Relaxed point defects in SbSe2MgLi5 (Imm2)

Each is one defect in a periodic cell, named by the atoms that it adds and removes. Nearby atoms may have rearranged, and its site needn't be the most stable one. Unless it was free, the lattice is the bulk crystal's, which may come from another functional.

Sb in place of one Li atom (Li29Mg6Sb7Se12, charge -3, atomic moments summing to 0.5 μB), loosely relaxed in r2SCAN+rVV10:
54
Lattice="-6.683 -6.5337 -3.1163 -8.9106 0 6.2325 -2.2277 6.5337 -9.3488" pbc="T T T"
Sb -8.977 0.162 -12.19
Mg -11.219 0.039 -10.659
Se -6.087 2.081 -9.694
Li -6.179 4.089 -8.166
Li -8.878 -2.309 -7.977
Li -6.938 0.725 -7.619
Li -10.516 1.11 -7.561
Sb -8.515 3.04 -7.57
Sb -13.208 -0.116 -6.489
Se -4.325 4.202 -6.398
Sb -4.496 -0.019 -6.236
Sb -8.887 -0.466 -6.091
Se -9.501 4.926 -5.502
Li -6.899 4.249 -5.213
Li -13.09 2.121 -4.958
Li -9.024 2.217 -4.959
Li -13.366 -2.356 -4.8
Li -6.716 -4.31 -4.709
Mg -11.142 -0.163 -4.681
Mg -15.404 -0.085 -4.715
Li -4.516 2.292 -4.709
Mg -6.71 -0.124 -4.569
Li -8.949 -2.545 -4.481
Li -11.529 4.382 -4.382
Se -15.544 -2.305 -3.272
Se -11.048 2.06 -3.186
Se -6.662 2.102 -3.182
Se -2.223 2.075 -3.165
Se -11.268 -2.272 -3.135
Se -6.68 -2.275 -3.026
Li -13.151 2.104 -1.716
Li -8.863 2.122 -1.712
Li -4.489 2.153 -1.678
Li -11.435 -4.336 -1.588
Li -9.004 -2.264 -1.596
Li -4.426 -2.32 -1.648
Li -13.508 -2.195 -1.631
Li -11.141 -0.093 -1.577
Li -6.67 -0.064 -1.548
Li -2.181 0.052 -1.533
Li -11.065 4.257 -1.546
Li -6.723 -4.23 -0.924
Se -9.406 -4.251 -0.167
Se -13.501 -4.267 -0.021
Sb -8.902 -0.056 -0.005
Sb -4.41 -0.019 -0.026
Li -11.281 -4.286 1.413
Li -13.426 -2.29 1.582
Mg -6.602 -0.619 1.569
Mg -11.133 -0.07 1.572
Li -8.861 2.191 1.552
Li -13.428 -6.072 1.744
Li -8.877 -2.426 1.703
Se -11.204 -2.205 3.084

Sb in place of one Mg atom (Li30Mg5Sb7Se12, charge +1), loosely relaxed in r2SCAN+rVV10:
54
Lattice="-6.683 -6.5337 -3.1163 -8.9106 0 6.2325 -2.2277 6.5337 -9.3488" pbc="T T T"
Mg -11.109 0.003 -10.819
Se -6.673 2.173 -9.382
Li -8.921 -2.249 -7.873
Li -8.908 2.073 -7.887
Li -4.437 2.258 -7.857
Li -11.153 -0.015 -7.804
Li -6.66 0.005 -7.814
Li -6.702 4.136 -7.704
Sb -13.389 -0.002 -6.274
Se -4.472 4.364 -6.26
Sb -8.892 -0.088 -6.246
Sb -4.402 0.082 -6.225
Se -8.917 3.96 -6.206
Li -6.646 -4.239 -4.69
Li -13.379 -2.268 -4.659
Mg -11.147 -0.021 -4.692
Mg -6.66 -0.002 -4.658
Li -11.09 4.237 -4.688
Li -6.727 4.251 -4.709
Li -8.893 -2.293 -4.639
Mg -15.61 -0.001 -4.649
Li -8.901 2.087 -4.563
Li -13.357 2.255 -4.647
Li -4.454 2.325 -4.64
Se -15.598 -2.176 -3.154
Se -11.123 -2.17 -3.141
Se -6.661 -2.154 -3.091
Se -11.126 2.142 -3.121
Se -6.672 2.159 -3.107
Se -2.225 2.18 -3.103
Li -13.374 -2.086 -1.65
Li -11.204 0.006 -1.675
Li -8.878 -2.258 -1.641
Li -4.453 -2.289 -1.611
Li -6.676 0.014 -1.645
Li -2.138 -0.002 -1.639
Li -8.89 2.284 -1.627
Li -4.464 2.277 -1.647
Li -6.678 -4.249 -1.531
Li -11.169 -4.139 -1.478
Li -11.145 4.249 -1.538
Se -8.934 -4.341 -0.035
Se -13.397 -3.962 0.034
Sb -8.893 0.013 -0.001
Sb -4.459 0.004 -0.016
Sb -0.023 0.001 -0.018
Li -11.188 -4.259 1.525
Li -8.892 -2.387 1.654
Li -13.345 -2.105 1.693
Mg -11.144 0.023 1.658
Sb -6.666 -0.004 1.701
Li -8.898 2.405 1.656
Se -11.108 -2.163 3.139
Li -6.702 0.007 4.588

Li in place of one Se atom (Li31Mg6Sb6Se11, charge -1, atomic moments summing to 0.5 μB), loosely relaxed in r2SCAN+rVV10:
54
Lattice="-6.683 -6.5337 -3.1163 -8.9106 0 6.2325 -2.2277 6.5337 -9.3488" pbc="T T T"
Se -6.583 2.09 -9.35
Li -8.937 -2.244 -7.884
Li -4.443 2.122 -7.861
Li -8.896 2.158 -7.938
Li -11.117 -0.055 -7.839
Li -6.656 -0.043 -7.809
Li -6.703 4.177 -7.847
Mg -4.499 6.511 -7.775
Sb -13.368 0.022 -6.283
Sb -8.85 -0.043 -6.272
Se -8.896 4.275 -6.266
Se -4.478 4.294 -6.315
Li -11.106 4.293 -4.764
Li -6.67 4.33 -4.764
Li -6.667 -4.241 -4.702
Li -13.402 -2.213 -4.747
Mg -11.113 -0.06 -4.696
Mg -15.593 -0.006 -4.656
Li -13.323 2.238 -4.68
Li -8.827 2.195 -4.704
Li -4.537 2.204 -4.72
Li -8.94 -2.279 -4.632
Mg -6.685 -0.357 -4.335
Se -15.605 -2.253 -3.204
Se -11.259 -2.291 -3.208
Se -11.152 2.15 -3.192
Se -2.22 2.163 -3.208
Se -6.696 2.285 -3.171
Li -9.05 2.228 -1.766
Li -4.336 2.202 -1.788
Li -9.114 -2.35 -1.667
Li -2.21 -0.024 -1.653
Li -11.184 -4.351 -1.574
Li -6.682 -4.162 -1.559
Li -4.26 -2.368 -1.648
Li -13.386 -2.249 -1.643
Li -6.676 -1.229 -1.641
Li -11.182 -0.064 -1.63
Li -11.195 4.245 -1.579
Li -6.68 1.519 -0.772
Se -13.382 -4.406 -0.093
Sb -4.498 -0.055 -0.111
Sb -8.856 -0.015 -0.127
Se -9.013 -4.428 -0.041
Sb -13.401 -0.089 0.001
Sb -0.037 0.007 -0.018
Li -11.141 -4.328 1.457
Li -8.857 -2.334 1.492
Mg -11.119 -0.035 1.536
Mg -6.687 -0.146 1.615
Li -8.931 2.243 1.555
Li -13.316 -2.305 1.657
Se -11.003 -2.199 3.05
Li -6.704 0.006 4.645

Li in place of one Se atom (Li31Mg6Sb6Se11, charge -3), loosely relaxed in r2SCAN+rVV10:
54
Lattice="-6.683 -6.5337 -3.1163 -8.9106 0 6.2325 -2.2277 6.5337 -9.3488" pbc="T T T"
Se -6.572 2.188 -9.189
Li -8.98 -2.183 -7.825
Li -11.116 0.027 -7.772
Li -4.402 2.214 -7.753
Li -6.718 0.027 -7.748
Li -6.634 4.306 -7.744
Li -8.916 2.284 -7.577
Se -4.465 4.411 -6.272
Sb -8.927 0.013 -6.195
Sb -4.488 -0.043 -6.212
Sb -13.355 0.078 -6.214
Se -8.861 4.431 -6.19
Li -6.712 -4.256 -5.292
Mg -6.729 -1.171 -4.752
Li -9.139 -2.414 -4.689
Li -13.42 -2.207 -4.672
Li -11.066 4.491 -4.667
Mg -11.129 0.056 -4.606
Mg -15.584 0.153 -4.641
Li -4.672 2.147 -4.638
Li -8.776 2.219 -4.583
Li -13.336 2.381 -4.634
Li -6.666 4.353 -4.644
Se -2.398 2.162 -3.296
Se -15.666 -2.095 -3.19
Sb -6.708 -6.173 -3.093
Li -6.698 -3.213 -3.096
Se -11.301 -2.136 -3.143
Se -11.142 2.292 -3.11
Se -6.731 2.313 -3.073
Li -6.711 -0.13 -1.778
Li -11.111 -4.226 -1.631
Li -4.426 -2.29 -1.612
Li -13.437 -2.209 -1.61
Li -8.909 -2.204 -1.623
Li -11.192 -0.051 -1.554
Li -2.228 0.128 -1.619
Li -4.618 2.225 -1.637
Li -8.892 2.277 -1.637
Li -11.181 4.453 -1.569
Mg -8.951 -6.395 -1.512
Li -6.641 -4.372 -0.915
Se -13.233 -4.411 -0.183
Sb -4.419 -0.01 -0.052
Sb -8.933 0.043 -0.016
Se -8.952 -4.285 0.129
Li -8.968 2.361 1.405
Li -13.348 -6.347 1.542
Mg -6.642 -0.008 1.508
Li -11.085 -4.253 1.557
Li -13.223 -2.446 1.565
Li -8.878 -2.192 1.646
Mg -11.192 -0.012 1.551
Se -10.971 -2.098 3.143

Li in place of one Se atom (Li31Mg6Sb6Se11, charge -2, atomic moments summing to 0.2 μB), loosely relaxed in r2SCAN+rVV10:
54
Lattice="-6.683 -6.5337 -3.1163 -8.9106 0 6.2325 -2.2277 6.5337 -9.3488" pbc="T T T"
Sb -2.26 6.493 -9.35
Se -6.558 2.075 -9.312
Li -8.939 -2.239 -7.862
Li -8.89 2.18 -7.949
Li -6.719 4.193 -7.863
Li -6.651 -0.056 -7.773
Li -11.121 -0.032 -7.827
Li -4.455 2.084 -7.806
Sb -13.371 0.06 -6.279
Se -8.904 4.304 -6.284
Se -4.476 4.286 -6.304
Sb -8.862 -0.018 -6.242
Sb -4.513 -0.129 -6.146
Li -11.094 4.291 -4.766
Li -6.676 4.432 -4.809
Li -13.401 -2.176 -4.695
Mg -11.11 -0.035 -4.689
Li -13.318 2.243 -4.665
Li -8.817 2.243 -4.716
Li -4.551 2.207 -4.702
Li -6.664 -4.221 -4.609
Li -8.887 -2.279 -4.645
Mg -15.599 0.009 -4.649
Mg -6.709 -0.311 -4.171
Se -15.628 -2.227 -3.184
Se -11.244 -2.227 -3.184
Se -11.147 2.154 -3.164
Se -2.229 2.161 -3.226
Se -6.711 2.478 -3.231
Li -4.328 2.264 -1.753
Li -9.085 -2.351 -1.726
Li -4.23 -2.414 -1.654
Li -2.192 -0.002 -1.661
Li -9.032 2.283 -1.738
Li -11.202 -4.37 -1.603
Li -6.651 -4.2 -1.639
Li -13.407 -2.255 -1.607
Li -6.651 -1.435 -1.574
Li -11.223 -0.049 -1.595
Li -11.21 4.234 -1.556
Li -6.679 1.076 -1.27
Se -13.387 -4.415 -0.101
Se -9.001 -4.419 -0.061
Sb -4.497 -0.071 -0.149
Sb -8.874 -0.025 -0.148
Li -11.151 -4.32 1.44
Li -13.4 -6.49 1.523
Li -8.827 -2.324 1.466
Mg -11.121 -0.036 1.535
Li -8.918 2.239 1.547
Mg -6.674 -0.104 1.569
Mg -2.311 -0.029 1.578
Li -13.378 -2.348 1.75
Se -10.961 -2.186 3.05

Li in place of one Sb atom (Li31Mg6Sb5Se12, charge +2), loosely relaxed in r2SCAN+rVV10:
54
Lattice="-6.683 -6.5337 -3.1163 -8.9106 0 6.2325 -2.2277 6.5337 -9.3488" pbc="T T T"
Mg -10.683 -0.097 -10.8
Se -6.674 2.101 -9.291
Li -8.907 -2.255 -7.822
Li -11.195 -0.057 -7.757
Li -6.629 -0.05 -7.761
Li -4.439 2.103 -7.754
Li -8.845 2.16 -7.748
Li -6.555 4.221 -7.716
Sb -8.904 -0.084 -6.153
Sb -13.516 -0.014 -6.16
Se -4.387 4.293 -6.218
Se -8.869 4.379 -6.17
Sb -4.402 -0.12 -6.025
Li -6.601 -2.781 -5.707
Mg -15.925 -0.061 -4.661
Li -11.135 4.201 -4.694
Li -6.675 4.309 -4.66
Li -13.43 -2.25 -4.562
Mg -11.193 -0.019 -4.595
Li -13.39 2.207 -4.553
Li -8.876 2.258 -4.603
Li -4.412 2.295 -4.618
Li -9.007 -2.288 -4.499
Mg -6.714 0.03 -4.519
Se -15.595 -2.233 -3.067
Se -6.577 -2.247 -3.098
Se -11.109 2.173 -3.082
Se -2.155 2.155 -3.141
Se -11.13 -2.17 -3.042
Se -6.575 2.165 -3.044
Li -3.908 -0.028 -2.795
Li -13.26 -2.263 -1.566
Li -8.85 -2.301 -1.578
Li -8.813 2.156 -1.593
Li -6.521 -0.074 -1.511
Li -11.065 -0.029 -1.511
Li -11.012 -4.292 -1.448
Li -6.623 -4.161 -1.37
Li -4.317 -2.376 -1.43
Li -4.515 2.345 -1.442
Li -11.09 4.006 -1.336
Li -1.539 0.829 -1.106
Se -13.318 -4.371 -0.033
Se -8.81 -4.433 0.031
Sb -8.718 -0.096 -0.033
Sb -4.124 -0.005 0.001
Li -13.368 -6.444 1.494
Li -8.779 2.135 1.469
Li -11.029 -4.339 1.57
Li -8.75 -2.341 1.607
Mg -10.87 -0.09 1.572
Mg -6.475 -0.02 1.592
Li -13.165 -2.473 1.754
Se -11.053 -2.175 3.195

Li in place of one Sb atom (Li31Mg6Sb5Se12, charge -2, atomic moments summing to 0.6 μB), relaxed in r2SCAN+rVV10:
54
Lattice="-6.683 -6.5337 -3.1163 -8.9106 0 6.2325 -2.2277 6.5337 -9.3488" pbc="T T T"
Mg -10.808 0.012 -10.912
Se -6.616 2.241 -9.311
Li -8.916 -2.192 -7.898
Li -6.673 0.004 -7.854
Li -8.886 2.218 -7.9
Li -11.186 0.012 -7.829
Li -4.445 2.261 -7.811
Li -6.619 4.292 -7.74
Se -8.864 4.313 -6.302
Sb -13.44 -0.003 -6.18
Sb -8.918 0.012 -6.232
Se -4.491 4.325 -6.195
Li -6.696 -4.377 -4.788
Li -11.164 4.364 -4.787
Li -8.904 -2.283 -4.653
Mg -15.908 0.011 -4.656
Mg -11.163 0.002 -4.65
Li -6.691 4.324 -4.706
Li -13.42 -2.258 -4.62
Mg -6.692 0.009 -4.625
Li -13.408 2.275 -4.611
Li -8.936 2.309 -4.646
Li -4.466 2.293 -4.647
Se -2.284 2.233 -3.183
Se -15.54 -2.248 -3.081
Se -11.131 -2.183 -3.14
Se -6.682 -2.167 -3.143
Se -11.136 2.172 -3.134
Se -6.694 2.192 -3.123
Li -6.669 -4.313 -1.55
Li -13.357 -2.256 -1.612
Li -8.896 -2.259 -1.609
Li -4.44 -2.22 -1.579
Li -11.141 -0.006 -1.595
Li -6.648 0.006 -1.558
Li -2.168 -0.005 -1.582
Li -8.925 2.235 -1.598
Li -4.447 2.219 -1.598
Li -11.131 4.331 -1.564
Li -11.089 -4.276 -1.508
Se -13.327 -4.337 -0.072
Se -8.958 -4.299 0.03
Sb -13.35 -0.013 0.015
Sb -8.922 -0.017 -0.018
Sb -4.391 0.012 0.033
Li -11.159 -4.334 1.523
Li -13.386 -2.329 1.587
Li -8.923 -2.277 1.604
Mg -11.116 -0.01 1.648
Mg -6.673 -0.01 1.594
Li -8.905 2.252 1.597
Se -11.2 -2.228 3.068
Li -6.732 -0.01 4.608
Li -8.886 0.006 6.089

Li in place of one Sb atom (Li31Mg6Sb5Se12, charge -4), loosely relaxed in r2SCAN+rVV10:
54
Lattice="-6.683 -6.5337 -3.1163 -8.9106 0 6.2325 -2.2277 6.5337 -9.3488" pbc="T T T"
Se -6.584 2.239 -9.262
Li -8.907 -2.196 -7.932
Li -11.115 0.018 -7.894
Li -6.653 -0.006 -7.928
Li -8.872 2.219 -7.932
Li -4.429 2.296 -7.794
Li -6.596 4.301 -7.741
Se -8.852 4.293 -6.312
Sb -13.295 0.002 -6.207
Sb -8.866 0.006 -6.243
Se -4.501 4.311 -6.162
Mg -15.895 0.084 -4.881
Mg -11.102 -0.033 -4.651
Li -6.668 4.327 -4.702
Li -11.185 4.363 -4.656
Li -6.674 -4.384 -4.65
Li -8.858 -2.308 -4.638
Li -13.457 -2.221 -4.633
Mg -6.671 0.038 -4.63
Li -13.412 2.256 -4.607
Li -8.949 2.325 -4.633
Li -4.458 2.297 -4.641
Li -8.931 6.514 -4.634
Se -2.299 2.243 -3.19
Se -15.521 -2.259 -3.05
Se -11.13 -2.2 -3.124
Se -6.684 -2.091 -3.137
Se -11.126 2.096 -3.117
Se -6.703 2.212 -3.12
Mg -8.612 -6.522 -1.754
Li -6.686 -4.36 -1.652
Li -11.127 4.411 -1.661
Li -13.368 -2.27 -1.609
Li -8.882 -2.285 -1.594
Li -4.462 -2.262 -1.562
Li -11.157 -0.024 -1.59
Li -6.717 0.035 -1.566
Li -4.441 2.214 -1.578
Li -8.964 2.271 -1.574
Li -11.072 -4.312 -1.52
Li -2.215 -0.035 -1.485
Se -13.312 -4.34 -0.087
Sb -13.349 -0.018 0.018
Sb -8.953 -0.01 0.001
Sb -4.535 -0.006 0.013
Se -8.978 -4.264 0.065
Li -11.153 -4.33 1.523
Li -13.397 -2.357 1.605
Li -8.944 -2.273 1.648
Mg -6.719 -0.02 1.623
Li -8.914 2.262 1.634
Mg -11.134 -0.006 1.684
Se -11.22 -2.231 3.065
Li -8.914 0.015 6.052

Li in place of one Sb atom (Li31Mg6Sb5Se12, charge -1, atomic moments summing to 0.9 μB), relaxed in r2SCAN+rVV10:
54
Lattice="-6.683 -6.5337 -3.1163 -8.9106 0 6.2325 -2.2277 6.5337 -9.3488" pbc="T T T"
Mg -10.861 0.006 -10.949
Se -6.66 2.21 -9.335
Li -8.913 -2.214 -7.874
Li -6.674 0.003 -7.857
Li -8.894 2.228 -7.87
Li -11.175 0.007 -7.836
Li -4.455 2.246 -7.818
Li -6.632 4.274 -7.742
Se -8.889 4.337 -6.264
Sb -13.413 0.002 -6.19
Sb -8.921 0.006 -6.232
Se -4.465 4.34 -6.216
Li -6.679 -4.258 -4.761
Li -11.15 4.24 -4.756
Mg -15.875 0.005 -4.726
Li -6.672 4.321 -4.708
Li -13.418 -2.254 -4.623
Li -8.915 -2.28 -4.642
Mg -11.153 -0.005 -4.644
Mg -6.685 0.007 -4.626
Li -13.423 2.258 -4.608
Li -8.908 2.29 -4.637
Li -4.457 2.291 -4.649
Se -2.245 2.201 -3.153
Se -15.576 -2.21 -3.108
Se -11.132 -2.187 -3.131
Se -6.677 -2.169 -3.13
Se -11.139 2.165 -3.127
Se -6.686 2.191 -3.123
Li -8.895 -2.25 -1.599
Li -13.365 -2.241 -1.611
Li -4.457 -2.226 -1.569
Li -11.141 -0.011 -1.582
Li -6.654 0.012 -1.56
Li -2.27 0.001 -1.599
Li -8.926 2.238 -1.597
Li -4.459 2.223 -1.589
Li -11.141 4.297 -1.552
Li -11.092 -4.27 -1.501
Li -6.675 -4.293 -1.548
Se -13.35 -4.341 -0.033
Se -8.926 -4.325 0.014
Sb -13.361 -0.009 0.01
Sb -8.908 -0.008 -0.001
Sb -4.412 0.01 0.043
Li -11.132 -4.319 1.527
Li -13.362 -2.296 1.602
Li -8.908 -2.281 1.587
Mg -11.131 -0.006 1.613
Mg -6.676 -0.003 1.601
Li -8.91 2.278 1.58
Se -11.162 -2.197 3.093
Li -6.647 -0.004 4.626
Li -8.917 -0.003 5.979

Li in place of one Sb atom (Li31Mg6Sb5Se12, charge -3, atomic moments summing to 0.3 μB), relaxed in r2SCAN+rVV10:
54
Lattice="-6.683 -6.5337 -3.1163 -8.9106 0 6.2325 -2.2277 6.5337 -9.3488" pbc="T T T"
Se -6.603 2.219 -9.336
Li -8.907 -2.191 -7.926
Li -11.135 0.021 -7.871
Li -6.659 -0.004 -7.907
Li -8.881 2.211 -7.924
Li -4.441 2.266 -7.82
Li -6.611 4.282 -7.767
Se -8.846 4.286 -6.312
Sb -13.336 0.007 -6.195
Sb -8.88 0.002 -6.241
Se -4.486 4.335 -6.227
Mg -15.86 -0.081 -4.795
Li -6.748 -4.397 -4.723
Li -4.462 2.308 -4.668
Li -6.661 4.334 -4.721
Li -11.105 4.382 -4.717
Li -8.924 6.45 -4.656
Li -8.88 -2.3 -4.639
Li -13.417 -2.242 -4.62
Mg -11.116 -0.007 -4.647
Mg -6.669 0.015 -4.627
Li -13.392 2.263 -4.616
Li -8.927 2.313 -4.635
Se -2.303 2.247 -3.195
Se -11.126 -2.192 -3.127
Se -6.676 -2.143 -3.137
Se -11.133 2.146 -3.123
Se -6.694 2.204 -3.129
Se -15.509 -2.266 -3.042
Mg -8.642 -6.399 -1.681
Li -6.658 -4.371 -1.598
Li -13.358 -2.27 -1.594
Li -8.887 -2.283 -1.595
Li -4.457 -2.23 -1.571
Li -11.15 -0.008 -1.588
Li -6.699 0.01 -1.562
Li -4.452 2.214 -1.593
Li -8.952 2.269 -1.581
Li -11.143 4.402 -1.614
Li -11.104 -4.294 -1.501
Li -2.219 0.046 -1.519
Se -13.331 -4.35 -0.048
Sb -13.354 -0.014 0.013
Sb -8.941 -0.007 -0.003
Sb -4.499 -0.005 0.023
Se -8.995 -4.258 0.077
Li -11.162 -4.323 1.539
Li -13.397 -2.336 1.598
Li -8.947 -2.264 1.643
Mg -6.715 -0.02 1.624
Li -8.909 2.254 1.627
Mg -11.137 -0.005 1.669
Se -11.213 -2.218 3.091
Li -8.909 0.017 6.083

Mg in place of one Se atom (Li30Mg7Sb6Se11, charge -2, atomic moments summing to 0.5 μB), loosely relaxed in r2SCAN+rVV10:
54
Lattice="-6.683 -6.5337 -3.1163 -8.9106 0 6.2325 -2.2277 6.5337 -9.3488" pbc="T T T"
Se -6.587 2.094 -9.264
Li -8.932 2.263 -7.884
Li -8.959 -2.217 -7.834
Li -11.188 0.029 -7.837
Li -6.684 -0.03 -7.77
Li -4.439 2.166 -7.825
Li -6.675 4.225 -7.796
Sb -8.971 0.065 -6.34
Se -4.488 4.339 -6.271
Se -8.889 4.364 -6.279
Sb -13.386 0.035 -6.219
Sb -4.473 -0.025 -6.231
Li -6.629 -4.369 -4.683
Li -8.893 -2.211 -4.662
Mg -11.109 -0.026 -4.651
Li -8.88 2.283 -4.683
Li -4.524 2.251 -4.655
Li -11.106 4.281 -4.742
Li -6.684 4.376 -4.741
Li -13.397 -2.227 -4.636
Mg -6.787 -0.057 -4.556
Mg -15.607 -0.001 -4.617
Li -13.333 2.273 -4.646
Se -11.118 2.161 -3.153
Se -2.299 2.182 -3.166
Se -6.715 2.374 -3.166
Se -15.63 -2.201 -3.127
Se -11.248 -2.183 -3.138
Sb -11.151 6.431 -3.091
Mg -6.636 -2.228 -2.92
Li -6.75 0.236 -1.65
Li -11.155 -4.302 -1.575
Li -13.397 -2.239 -1.595
Li -9.065 -2.225 -1.567
Li -11.166 -0.01 -1.586
Li -2.214 0.015 -1.592
Li -8.919 2.241 -1.641
Li -4.459 2.256 -1.63
Mg -8.947 -6.511 -1.53
Li -4.278 -2.37 -1.545
Li -11.177 4.214 -1.515
Li -6.624 -4.412 -1.407
Se -13.332 -4.407 -0.075
Se -9.001 -4.371 0.014
Sb -8.945 0.038 0.02
Sb -4.458 -0.035 -0.05
Li -13.382 -6.497 1.534
Li -11.16 -4.294 1.517
Mg -6.679 -0.022 1.531
Li -13.339 -2.315 1.607
Li -8.907 -2.265 1.565
Mg -11.179 0.009 1.604
Li -8.948 2.285 1.636
Se -11.004 -2.17 3.102

Mg in place of one Se atom (Li30Mg7Sb6Se11, charge -4), loosely relaxed in r2SCAN+rVV10:
54
Lattice="-6.683 -6.5337 -3.1163 -8.9106 0 6.2325 -2.2277 6.5337 -9.3488" pbc="T T T"
Se -6.597 2.118 -9.278
Li -4.418 2.196 -7.884
Li -8.933 2.273 -7.858
Li -8.949 -2.22 -7.788
Li -11.168 0.047 -7.797
Li -6.69 -0.037 -7.786
Li -6.672 4.238 -7.795
Sb -8.947 0.072 -6.32
Se -4.479 4.326 -6.252
Se -8.872 4.362 -6.255
Sb -13.378 0.049 -6.21
Li -6.684 -4.368 -4.727
Li -8.865 -2.255 -4.662
Li -8.834 2.249 -4.658
Li -4.551 2.185 -4.673
Li -13.361 2.311 -4.668
Li -11.089 4.285 -4.727
Li -6.671 4.393 -4.721
Li -13.398 -2.202 -4.644
Mg -6.666 -0.196 -4.576
Mg -15.616 0.02 -4.618
Mg -11.087 -0.03 -4.645
Se -11.264 -2.197 -3.158
Se -11.102 2.181 -3.16
Se -2.352 2.159 -3.182
Se -6.723 2.404 -3.153
Se -15.64 -2.207 -3.143
Sb -11.16 6.432 -3.075
Mg -6.687 -2.309 -2.964
Li -6.727 0.106 -1.671
Li -11.129 -4.3 -1.572
Li -13.398 -2.25 -1.626
Li -4.345 -2.286 -1.616
Li -11.095 -0.021 -1.633
Li -2.227 0.026 -1.597
Li -8.873 2.235 -1.634
Li -4.498 2.223 -1.645
Mg -8.961 -6.492 -1.484
Li -9.002 -2.235 -1.502
Li -11.17 4.223 -1.495
Li -6.701 -4.392 -1.373
Se -13.295 -4.427 -0.091
Sb -13.323 0.01 -0.144
Sb -4.446 -0.034 -0.024
Se -9.022 -4.368 0.094
Sb -8.955 0.072 0.071
Li -13.384 -6.469 1.54
Li -11.198 -4.258 1.545
Li -13.498 -2.264 1.5
Mg -6.651 -0.025 1.535
Li -8.898 -2.244 1.602
Mg -11.237 -0.005 1.598
Li -8.955 2.319 1.693
Se -10.971 -2.156 3.12

Mg in place of one Se atom (Li30Mg7Sb6Se11, charge +1, atomic moments summing to 0.2 μB), relaxed in r2SCAN+rVV10:
54
Lattice="-6.683 -6.5337 -3.1163 -8.9106 0 6.2325 -2.2277 6.5337 -9.3488" pbc="T T T"
Se -6.605 2.066 -9.341
Li -8.908 -2.242 -7.914
Li -8.899 2.145 -7.894
Li -4.45 2.14 -7.853
Li -11.129 -0.061 -7.845
Li -6.653 -0.071 -7.807
Li -6.703 4.157 -7.793
Mg -4.493 6.484 -7.802
Sb -8.882 -0.057 -6.255
Sb -13.368 0.024 -6.294
Se -8.913 4.276 -6.281
Se -4.465 4.313 -6.325
Li -6.674 -4.468 -4.898
Li -13.393 -2.178 -4.767
Li -11.124 4.289 -4.755
Li -6.671 4.336 -4.769
Li -8.92 -2.285 -4.655
Mg -15.585 -0.028 -4.668
Mg -11.132 -0.044 -4.706
Li -13.29 2.186 -4.673
Li -8.888 2.235 -4.707
Li -4.484 2.272 -4.725
Li -8.917 6.481 -4.702
Mg -6.694 -0.047 -4.495
Se -15.558 -2.267 -3.222
Se -11.22 -2.278 -3.195
Se -11.158 2.138 -3.19
Se -2.184 2.159 -3.212
Se -6.677 2.31 -3.16
Mg -6.684 -1.273 -1.771
Li -9.042 2.228 -1.8
Li -4.334 2.219 -1.804
Li -13.39 -2.222 -1.631
Li -11.205 -0.02 -1.633
Li -2.213 -0.011 -1.643
Li -11.175 4.227 -1.595
Li -11.194 -4.37 -1.548
Li -6.681 -4.257 -1.469
Li -9.268 -2.393 -1.518
Li -4.105 -2.413 -1.46
Li -6.697 1.709 -0.635
Se -13.387 -4.409 -0.11
Se -8.997 -4.448 -0.053
Sb -8.857 -0.039 -0.127
Sb -4.529 -0.038 -0.123
Sb -13.379 -0.06 0.026
Sb -0.017 0.015 -0.02
Li -11.14 -4.341 1.454
Li -8.873 -2.377 1.532
Mg -11.113 -0.049 1.548
Li -8.933 2.268 1.51
Li -13.309 -2.301 1.607
Mg -6.704 -0.146 1.634
Se -11.084 -2.216 3.057

Mg in place of one Se atom (Li30Mg7Sb6Se11, charge -1, atomic moments summing to 0.7 μB), relaxed in r2SCAN+rVV10:
54
Lattice="-6.683 -6.5337 -3.1163 -8.9106 0 6.2325 -2.2277 6.5337 -9.3488" pbc="T T T"
Sb -8.919 -0.002 -12.444
Mg -11.17 0.018 -10.858
Se -6.632 2.133 -9.294
Li -4.439 2.207 -7.851
Li -8.935 -2.218 -7.842
Li -11.16 0.006 -7.799
Li -6.689 -0.018 -7.785
Li -8.931 2.247 -7.795
Li -6.683 4.242 -7.774
Sb -8.932 0.023 -6.258
Se -8.896 4.366 -6.253
Se -4.467 4.351 -6.264
Sb -13.385 0.024 -6.222
Li -6.694 -4.396 -4.855
Li -8.968 -2.288 -4.683
Li -13.333 2.278 -4.657
Li -8.889 2.282 -4.655
Li -4.493 2.27 -4.676
Li -11.115 4.319 -4.726
Li -6.682 4.354 -4.733
Li -13.394 -2.252 -4.645
Mg -15.596 0.006 -4.621
Mg -11.133 -0.013 -4.635
Mg -6.691 -0.04 -4.587
Se -11.126 2.187 -3.15
Se -2.296 2.17 -3.187
Se -6.697 2.306 -3.167
Se -15.627 -2.19 -3.14
Se -11.229 -2.188 -3.14
Mg -6.689 -2.315 -2.976
Li -11.166 -4.291 -1.556
Li -13.391 -2.229 -1.621
Li -11.145 0.004 -1.595
Li -2.228 0.024 -1.592
Li -6.703 0.183 -1.604
Li -8.918 2.238 -1.634
Li -4.471 2.235 -1.636
Li -9.093 -2.272 -1.513
Li -4.279 -2.284 -1.546
Li -11.159 4.249 -1.533
Li -6.696 -4.419 -1.29
Se -13.341 -4.391 -0.08
Sb -13.364 0.005 -0.037
Sb -8.93 0.016 0.004
Sb -4.45 -0.015 -0.018
Se -8.979 -4.385 0.056
Li -13.374 -6.501 1.536
Li -11.158 -4.303 1.521
Li -13.337 -2.291 1.526
Li -8.905 -2.269 1.593
Mg -11.167 -0.001 1.585
Mg -6.683 -0.019 1.557
Li -8.94 2.289 1.573
Se -11.044 -2.173 3.101
